Relaxed structures: R-3c LaAlO3(10-14) on F-43m BP(110)

1 cell of LaAlO3(10-14) on 3 of BP(110), with [1-210] along [1-1-2]; the film is strained by +3.7% and +3.6% in the plane and −1.6% along its normal. The learned potential PET-MAD placed the film on the substrate, for up to three pairs of terminations. DFT then relaxed up to 6 Å on each side of the interface, with the rest of the substrate held and the rest of the film rigid, and the same atoms of each slab alone.

The interface (14 Al, 42 B, 14 La, 42 O and 42 P atoms), relaxed in r2SCAN+rVV10:
154
Lattice="3.201 4.527 0 -6.4021 4.527 0 0 0 53.76" pbc="T T F"
P 0 1.087 6.819
P -3.201 5.614 6.819
P 0 5.614 6.819
B -1.599 2.029 7.29
B -4.801 6.556 7.29
B -1.599 6.556 7.29
B 0 0.004 8.537
B -3.201 4.531 8.537
B 0 4.531 8.537
P -4.801 3.427 8.56
P -1.6 3.427 8.56
P 1.601 3.427 8.56
P 0.001 1.128 10.158
B -1.599 2.262 10.171
P -3.2 5.655 10.158
P 0.001 5.655 10.158
B -4.801 6.789 10.171
B -1.6 6.789 10.171
B 0 0 11.764
P -4.802 3.395 11.764
P -1.601 3.395 11.764
P 1.601 3.395 11.764
B -3.201 4.527 11.764
B 0 4.527 11.764
P 0 1.132 13.364
B -1.6 2.264 13.364
B 1.6 2.263 13.364
P -3.201 5.659 13.364
P 0 5.659 13.364
B -1.601 6.79 13.364
B 0 0 14.965
P -4.802 3.395 14.965
P -1.601 3.395 14.965
P 1.601 3.395 14.965
B -3.201 4.527 14.965
B 0 4.527 14.965
P 0 1.132 16.566
B -1.6 2.264 16.566
B 1.6 2.263 16.566
P -3.201 5.659 16.566
P 0 5.659 16.566
B -1.601 6.79 16.566
B 0 0 18.166
P -4.802 3.395 18.166
P -1.601 3.395 18.166
P 1.601 3.395 18.166
B -3.201 4.527 18.166
B 0 4.527 18.166
P 0 1.132 19.766
B -1.6 2.264 19.766
B 1.6 2.263 19.766
P -3.201 5.659 19.766
P 0 5.659 19.766
B -1.601 6.79 19.766
B 0 0 21.367
P -4.802 3.395 21.367
P -1.601 3.395 21.367
P 1.601 3.395 21.367
B -3.201 4.527 21.367
B 0 4.527 21.367
B 1.6 2.262 22.942
P -0.002 1.14 22.959
B -1.597 2.273 22.985
P -3.204 5.651 22.976
P 0.001 5.666 22.98
B -1.606 6.789 22.971
P 1.6 3.398 24.521
B 3.191 4.523 24.546
P -1.592 3.415 24.6
B -3.207 4.505 24.581
B 0.011 4.549 24.595
P -1.613 7.913 24.58
B -4.778 6.743 26.048
P -0.008 1.204 26.145
B -1.606 2.338 26.244
P -3.215 5.607 26.189
P 0.011 5.702 26.215
B -1.634 6.74 26.154
B -3.177 8.842 27.369
P 1.616 3.373 27.565
B 0.123 4.595 27.825
P -1.649 7.829 27.81
B -3.333 4.546 27.885
P -1.555 3.421 27.956
O 0.473 5.213 29.125
O -3.682 5.287 29.114
O 0.056 0.949 30.22
Al -1.722 1.922 30.184
La 1.483 3.023 30.338
Al -4.76 4.28 30.324
La -1.608 5.45 30.295
O -3.347 2.962 30.537
O -2.654 7.603 31.348
O -0.792 3.244 31.365
O -4.082 5.288 31.716
O 0.967 5.351 31.67
O -1.539 5.506 32.847
La -0.062 0.859 32.853
La -3.208 3.121 32.905
Al -0.016 4.246 32.875
Al -3.237 6.522 32.894
O 1.484 2.991 32.955
O -2.42 7.833 34.036
O -0.992 3.079 34.053
O 0.786 5.226 34.305
O -3.821 5.429 34.334
O 0.083 1.003 35.516
Al -1.619 1.986 35.507
O -3.32 2.968 35.495
La 1.582 3.112 35.506
Al -4.818 4.249 35.507
La -1.613 5.386 35.507
O -0.848 3.295 36.706
O -2.579 7.608 36.705
O -3.984 5.201 36.938
O 0.947 5.416 36.938
La -0.006 0.855 38.135
O 1.488 2.963 38.124
La -3.213 3.107 38.134
Al -0.011 4.245 38.135
O -1.511 5.526 38.144
Al -3.213 6.508 38.135
O -0.972 3.077 39.333
O -2.443 7.818 39.334
O 0.824 5.197 39.566
O -3.848 5.412 39.566
O 0.096 0.995 40.772
Al -1.607 1.977 40.763
O -3.307 2.959 40.752
La 1.594 3.103 40.762
Al -4.806 4.241 40.763
La -1.601 5.377 40.763
O -0.775 3.328 41.888
O -2.592 7.525 41.885
O -4.019 5.176 42.253
O 0.965 5.454 42.255
La 0.01 0.855 43.384
O 1.529 2.995 43.411
La -3.211 3.089 43.385
Al -0.004 4.235 43.392
O -1.524 5.469 43.422
Al -3.202 6.499 43.392
O -0.96 2.996 44.407
O -2.36 7.816 44.406
O 0.787 5.201 45.022
O -3.855 5.434 45.022
Al -1.478 2.158 45.916
Al -4.94 4.056 45.914
O 0.077 0.919 45.975
O -3.251 3 45.971
La 1.595 3.061 46.085
La -1.56 5.389 46.084
O -0.648 3.382 46.979
O -2.614 7.394 46.976

The strained slab of R-3c LaAlO3(10-14) alone (14 Al, 14 La and 42 O atoms), relaxed in r2SCAN+rVV10:
70
Lattice="3.201 4.527 0 -6.4021 4.527 0 0 0 30.72" pbc="T T F"
O 0.605 5.176 6.516
O -3.835 5.69 6.516
La 1.533 3.172 7.397
La -1.635 5.483 7.396
O 0.003 1.003 7.516
O -3.301 3.12 7.511
Al -1.767 1.867 7.574
Al -4.704 4.5 7.575
O -0.815 3.346 8.464
O -2.578 7.635 8.465
O -4.093 5.262 9.085
O 0.917 5.566 9.084
La -0.032 0.938 10.106
O 1.492 3.088 10.058
La -3.249 3.175 10.106
Al -0.034 4.318 10.096
O -1.57 5.549 10.069
Al -3.239 6.579 10.095
O -1.003 3.097 11.23
O -2.417 7.906 11.232
O 0.737 5.227 11.6
O -3.848 5.556 11.601
O 0.071 1.067 12.74
Al -1.631 2.05 12.731
O -3.332 3.032 12.719
La 1.569 3.176 12.729
Al -4.831 4.314 12.731
La -1.625 5.45 12.731
O -0.861 3.359 13.93
O -2.591 7.672 13.929
O -3.996 5.265 14.162
O 0.935 5.48 14.161
O 1.476 3.028 15.347
La -0.019 0.919 15.359
La -3.226 3.172 15.358
Al -0.024 4.309 15.359
O -1.524 5.59 15.368
Al -3.226 6.573 15.359
O -0.985 3.141 16.557
O -2.455 7.882 16.558
O 0.812 5.261 16.79
O -3.861 5.476 16.79
O 0.083 1.059 17.996
Al -1.619 2.041 17.987
O -3.32 3.023 17.976
La 1.582 3.167 17.986
Al -4.819 4.305 17.987
La -1.613 5.442 17.987
O -0.787 3.392 19.112
O -2.605 7.589 19.109
O -4.031 5.24 19.477
O 0.953 5.518 19.479
La -0.003 0.919 20.608
O 1.517 3.059 20.635
La -3.223 3.153 20.609
Al -0.016 4.3 20.616
O -1.537 5.533 20.646
Al -3.215 6.564 20.616
O -0.973 3.06 21.631
O -2.373 7.881 21.63
O 0.775 5.265 22.245
O -3.868 5.498 22.246
Al -1.49 2.222 23.14
Al -4.953 4.12 23.137
O 0.064 0.983 23.199
O -3.264 3.064 23.195
La 1.582 3.125 23.309
La -1.573 5.453 23.308
O -0.661 3.446 24.203
O -2.627 7.458 24.2

The interface (14 Al, 42 B, 14 La, 42 O and 42 P atoms), relaxed in r2SCAN+rVV10:
154
Lattice="3.201 4.527 0 -6.4021 4.527 0 0 0 53.76" pbc="T T F"
P 0 1.087 6.79
P -3.201 5.614 6.79
P 0 5.614 6.79
B -1.599 2.029 7.261
B -4.801 6.556 7.261
B -1.599 6.556 7.261
B 0 0.004 8.509
P -4.801 3.427 8.532
P -1.6 3.427 8.532
P 1.601 3.427 8.532
B -3.201 4.531 8.509
B 0 4.531 8.509
P 0.001 1.128 10.129
B -1.599 2.262 10.142
P -3.2 5.655 10.129
P 0.001 5.655 10.129
B -4.801 6.789 10.142
B -1.6 6.789 10.142
B 0 0 11.736
P -4.802 3.395 11.736
P -1.601 3.395 11.736
P 1.601 3.395 11.736
B -3.201 4.527 11.736
B 0 4.527 11.736
P 0 1.132 13.336
B -1.6 2.264 13.336
B 1.6 2.263 13.336
P -3.201 5.659 13.336
P 0 5.659 13.336
B -1.601 6.79 13.336
B 0 0 14.936
P -4.802 3.395 14.936
P -1.601 3.395 14.936
P 1.601 3.395 14.936
B -3.201 4.527 14.936
B 0 4.527 14.936
P 0 1.132 16.537
B -1.6 2.264 16.537
B 1.6 2.263 16.537
P -3.201 5.659 16.537
P 0 5.659 16.537
B -1.601 6.79 16.537
B 0 0 18.138
P -4.802 3.395 18.138
P -1.601 3.395 18.138
P 1.601 3.395 18.138
B -3.201 4.527 18.138
B 0 4.527 18.138
P 0 1.132 19.738
B -1.6 2.264 19.738
B 1.6 2.263 19.738
P -3.201 5.659 19.738
P 0 5.659 19.738
B -1.601 6.79 19.738
B 0 0 21.339
P -4.802 3.395 21.339
P -1.601 3.395 21.339
P 1.601 3.395 21.339
B -3.201 4.527 21.339
B 0 4.527 21.339
P -0.001 1.14 22.931
B 1.6 2.262 22.915
P -3.204 5.651 22.946
B -1.606 6.787 22.943
B -1.596 2.272 22.957
P 0.002 5.665 22.951
P 1.602 3.397 24.495
B -3.206 4.503 24.549
B 3.192 4.522 24.517
P -1.591 3.414 24.573
B 0.012 4.547 24.564
P -1.612 7.912 24.551
B -4.776 6.742 26.026
P -0.006 1.201 26.118
B -1.633 6.738 26.126
B -1.605 2.333 26.218
P -3.212 5.605 26.154
P 0.01 5.699 26.181
B -3.179 8.839 27.343
P 1.616 3.37 27.549
B -3.324 4.542 27.847
B 0.119 4.594 27.788
P -1.649 7.83 27.787
P -1.553 3.42 27.931
O 0.458 5.228 29.079
O -3.661 5.291 29.067
Al -1.724 1.921 30.149
O 0.069 0.992 30.189
La 1.483 3.052 30.33
Al -4.741 4.32 30.294
La -1.609 5.476 30.277
O -3.352 2.971 30.526
O -0.832 3.225 31.436
O -2.631 7.712 31.417
O 0.972 5.298 31.571
O -4.025 5.38 31.607
La -0.044 0.864 32.825
O -1.516 5.565 32.828
La -3.169 3.152 32.89
Al 0.009 4.304 32.862
Al -3.251 6.527 32.883
O 1.463 2.998 32.961
O 0.914 5.409 34.128
O -0.909 3.286 34.21
O -3.9 5.289 34.156
O -2.538 7.727 34.189
O 0.087 1.035 35.502
Al -1.621 2.022 35.493
O -3.329 3.008 35.481
La 1.575 3.151 35.492
Al -4.821 4.285 35.493
La -1.617 5.424 35.493
O 0.799 5.253 36.691
O -3.844 5.447 36.692
O -1.002 3.127 36.924
O -2.443 7.847 36.923
La -0.023 0.901 38.121
O 1.467 3.013 38.109
La -3.232 3.155 38.12
Al -0.026 4.289 38.121
O -1.519 5.566 38.13
Al -3.227 6.554 38.121
O -4.008 5.258 39.319
O 0.952 5.452 39.32
O -0.848 3.325 39.551
O -2.608 7.658 39.552
Al -1.633 2.031 40.749
O -3.341 3.017 40.738
La 1.563 3.159 40.748
Al -4.833 4.293 40.749
La -1.63 5.432 40.749
O 0.075 1.044 40.758
O -0.919 3.281 42.009
O -2.557 7.719 42.01
O -3.94 5.324 42.109
O 0.886 5.377 42.109
La -0.051 0.903 43.381
O 1.473 3.014 43.393
La -3.247 3.177 43.381
Al -0.052 4.264 43.381
O -1.525 5.56 43.411
Al -3.215 6.58 43.38
O -0.993 3.096 44.468
O -2.445 7.862 44.468
O 0.814 5.267 44.96
O -3.878 5.433 44.95
Al -1.496 2.224 45.941
Al -4.98 4.094 45.94
O 0.074 0.996 46.005
O -3.297 3.028 45.992
La 1.569 3.104 46.073
La -1.583 5.439 46.072
O -0.673 3.459 47.005
O -2.662 7.426 47.002

The strained slab of R-3c LaAlO3(10-14) alone (14 Al, 14 La and 42 O atoms), relaxed in r2SCAN+rVV10:
70
Lattice="3.201 4.527 0 -6.4021 4.527 0 0 0 32" pbc="T T F"
O 0.599 5.188 7.117
O -3.814 5.741 7.115
La 1.516 3.21 8.034
La -1.642 5.536 8.034
O 0.019 1.084 8.12
O -3.33 3.13 8.113
Al -1.776 1.89 8.175
Al -4.691 4.551 8.174
O -2.59 7.732 9.149
O -0.874 3.379 9.156
O -4.033 5.308 9.645
O 0.929 5.55 9.647
La -0.03 0.953 10.738
O 1.457 3.081 10.7
La -3.226 3.222 10.739
Al -0.014 4.383 10.733
O -1.538 5.637 10.713
Al -3.258 6.589 10.735
O -0.95 3.271 12.004
O -2.528 7.85 12
O -3.901 5.444 12.102
O 0.865 5.365 12.101
O 0.073 1.103 13.38
Al -1.634 2.091 13.371
O -3.342 3.076 13.36
La 1.562 3.219 13.37
Al -4.835 4.353 13.371
La -1.631 5.492 13.371
O 0.786 5.322 14.569
O -3.857 5.516 14.57
O -1.015 3.195 14.803
O -2.456 7.915 14.802
La -0.037 0.969 16
O 1.453 3.081 15.988
La -3.246 3.223 15.998
Al -0.039 4.357 16
O -1.533 5.634 16.008
Al -3.241 6.622 15.999
O -4.022 5.326 17.197
O 0.938 5.52 17.198
O -0.862 3.393 17.43
O -2.622 7.726 17.431
O 0.061 1.112 18.637
Al -1.647 2.099 18.627
O -3.354 3.085 18.616
La 1.55 3.227 18.626
Al -4.847 4.361 18.628
La -1.643 5.501 18.628
O -0.933 3.349 19.888
O -2.57 7.787 19.889
O -3.953 5.392 19.987
O 0.872 5.445 19.988
La -0.064 0.971 21.259
O 1.459 3.082 21.271
La -3.26 3.245 21.259
Al -0.066 4.332 21.26
O -1.538 5.628 21.29
Al -3.228 6.648 21.258
O -1.007 3.164 22.347
O -2.458 7.93 22.346
O 0.8 5.335 22.838
O -3.892 5.501 22.829
Al -1.51 2.292 23.819
Al -4.994 4.162 23.818
O 0.061 1.064 23.883
O -3.311 3.096 23.87
La 1.555 3.172 23.951
La -1.596 5.507 23.95
O -0.687 3.528 24.883
O -2.676 7.494 24.88

The interface (14 Al, 42 B, 14 La, 42 O and 42 P atoms), relaxed in r2SCAN+rVV10:
154
Lattice="3.201 4.527 0 -6.4021 4.527 0 0 0 53.76" pbc="T T F"
P 0 1.087 6.775
P -3.201 5.614 6.775
P 0 5.614 6.775
B -1.599 2.029 7.246
B -4.801 6.556 7.246
B -1.599 6.556 7.246
B 0 0.004 8.494
P -4.801 3.427 8.517
P -1.6 3.427 8.517
P 1.601 3.427 8.517
B -3.201 4.531 8.494
B 0 4.531 8.494
P 0.001 1.128 10.114
B -1.599 2.262 10.127
P -3.2 5.655 10.114
P 0.001 5.655 10.114
B -4.801 6.789 10.127
B -1.6 6.789 10.127
B 0 0 11.72
P -4.802 3.395 11.72
P -1.601 3.395 11.72
P 1.601 3.395 11.72
B -3.201 4.527 11.72
B 0 4.527 11.72
P 0 1.132 13.321
B -1.6 2.264 13.321
B 1.6 2.263 13.321
P -3.201 5.659 13.321
P 0 5.659 13.321
B -1.601 6.79 13.321
B 0 0 14.921
P -4.802 3.395 14.921
P -1.601 3.395 14.921
P 1.601 3.395 14.921
B -3.201 4.527 14.921
B 0 4.527 14.921
P 0 1.132 16.522
B -1.6 2.264 16.522
B 1.6 2.263 16.522
P -3.201 5.659 16.522
P 0 5.659 16.522
B -1.601 6.79 16.522
B 0 0 18.122
P -4.802 3.395 18.122
P -1.601 3.395 18.122
P 1.601 3.395 18.122
B -3.201 4.527 18.122
B 0 4.527 18.122
P 0 1.132 19.723
B -1.6 2.264 19.723
B 1.6 2.263 19.723
P -3.201 5.659 19.723
P 0 5.659 19.723
B -1.601 6.79 19.723
B 0 0 21.324
P -4.802 3.395 21.324
P -1.601 3.395 21.324
P 1.601 3.395 21.324
B -3.201 4.527 21.324
B 0 4.527 21.324
P 0.002 1.136 22.938
B -1.607 2.259 22.927
B 1.603 2.273 22.942
P -0.004 5.648 22.933
P -3.203 5.668 22.915
B -1.599 6.788 22.899
P -1.613 3.382 24.536
B -3.211 4.52 24.5
B -0.006 4.5 24.534
P -1.603 7.923 24.481
B 0.007 0.018 24.55
P 1.607 3.408 24.563
B -1.574 6.74 26.012
B -1.631 2.211 26.113
P -0.009 5.602 26.14
P -3.206 5.723 26.104
P 0.009 1.166 26.172
B 1.595 2.327 26.206
B -3.176 4.308 27.33
P -1.584 7.893 27.538
P -1.646 3.3 27.775
B -0.12 4.538 27.831
B -6.285 4.587 27.776
P 1.646 3.412 27.922
O 0.458 0.698 29.066
O -0.459 5.285 29.051
Al -4.925 6.447 30.137
O -3.13 5.521 30.176
Al -1.538 4.324 30.283
La 1.592 5.479 30.264
La -1.719 7.581 30.32
O -0.151 2.972 30.513
O -2.63 3.192 31.406
O -4.033 7.756 31.425
O -5.43 5.3 31.558
O -0.821 5.386 31.593
La -3.245 5.395 32.814
O 1.686 5.569 32.816
La 0.033 3.156 32.877
Al -0.048 6.532 32.871
O -1.738 7.529 32.949
Al -3.192 8.836 32.85
O -0.7 5.293 34.139
O -5.487 5.416 34.114
O -2.54 3.204 34.18
O 2.292 3.294 34.199
O -0.128 3.015 35.469
Al -1.62 4.292 35.481
La 1.583 5.431 35.481
O -3.114 5.569 35.489
Al -4.822 6.556 35.48
La -1.626 7.685 35.479
O -5.603 5.26 36.678
O -0.643 5.454 36.68
O 2.199 3.134 36.912
O -2.443 3.327 36.911
La -0.031 3.162 38.107
La -3.224 5.435 38.109
O 1.681 5.573 38.118
Al -0.026 6.561 38.108
O -1.734 7.547 38.097
Al -3.227 8.823 38.109
O -0.807 5.265 39.307
O -5.45 5.459 39.308
O -2.608 3.138 39.54
O 2.353 3.332 39.539
O -0.14 3.024 40.725
Al -1.633 4.3 40.737
La 1.571 5.439 40.737
O -3.126 5.577 40.746
Al -4.834 6.565 40.737
La -1.638 7.693 40.736
O -0.624 5.525 41.862
O 2.255 3.234 42.04
O -5.547 5.35 42.049
O -2.437 3.371 42.221
La -0.04 3.117 43.319
La -3.301 5.413 43.388
O 1.676 5.604 43.368
Al -0.035 6.564 43.369
O -1.72 7.574 43.388
Al -3.25 8.815 43.373
O -0.827 5.204 44.399
O 2.194 3.201 44.515
O -5.596 5.327 44.847
O -2.612 3.095 44.989
Al -1.523 4.378 45.859
O -3.185 5.541 45.886
Al -4.78 6.726 45.897
O -0.14 3.005 45.981
La 1.484 5.323 46.026
La -1.77 7.512 46.103
O -0.682 5.583 46.948
O -3.937 7.923 47.022

The strained slab of R-3c LaAlO3(10-14) alone (14 Al, 14 La and 42 O atoms), relaxed in r2SCAN+rVV10:
70
Lattice="3.201 4.527 0 -6.4021 4.527 0 0 0 32" pbc="T T F"
O -0.65 5.662 7.088
O -3.936 7.963 7.164
La -1.74 7.584 7.993
O -0.157 3.054 8.107
La 1.509 5.403 8.07
Al -1.487 4.471 8.204
O -3.151 5.576 8.209
Al -4.787 6.765 8.241
O -5.633 5.302 9.126
O -2.551 3.225 9.236
O -0.728 5.322 9.587
O 2.143 3.164 9.704
O -1.501 1.129 10.74
La -3.234 5.432 10.714
Al -0.042 6.598 10.731
O -1.731 7.616 10.692
Al -3.229 8.883 10.733
La -0.073 3.204 10.79
O -5.429 5.538 11.887
O -2.556 3.286 12.047
O -0.741 5.404 12.059
O 2.39 3.442 12.237
O -0.142 3.079 13.361
Al -1.635 4.355 13.373
La 1.569 5.494 13.373
O -3.128 5.633 13.382
Al -4.836 6.62 13.373
La -1.64 7.748 13.372
O -5.617 5.324 14.571
O -0.657 5.518 14.572
O 2.185 3.197 14.804
O -2.457 3.391 14.804
O -1.534 1.11 16.01
La -0.046 3.225 16
La -3.239 5.499 16.001
Al -0.041 6.624 16.001
O -1.749 7.61 15.99
Al -3.241 8.886 16.001
O -0.822 5.328 17.199
O -5.465 5.522 17.2
O -2.623 3.202 17.433
O 2.338 3.395 17.432
O -0.154 3.087 18.618
Al -1.647 4.364 18.63
La 1.557 5.503 18.63
O -3.14 5.641 18.638
Al -4.848 6.628 18.629
La -1.652 7.757 18.628
O -0.638 5.588 19.755
O 2.24 3.298 19.933
O -5.561 5.414 19.942
O -2.451 3.435 20.114
La -0.054 3.18 21.212
O -1.539 1.14 21.261
La -3.315 5.476 21.281
Al -0.049 6.628 21.262
O -1.734 7.637 21.281
Al -3.265 8.879 21.266
O -0.841 5.268 22.292
O 2.18 3.264 22.407
O -5.611 5.39 22.739
O -2.626 3.159 22.881
Al -1.538 4.442 23.752
O -3.2 5.605 23.778
Al -4.794 6.79 23.79
O -0.154 3.068 23.873
La 1.469 5.387 23.919
La -1.784 7.576 23.996
O -0.696 5.647 24.84
O -3.951 7.987 24.914
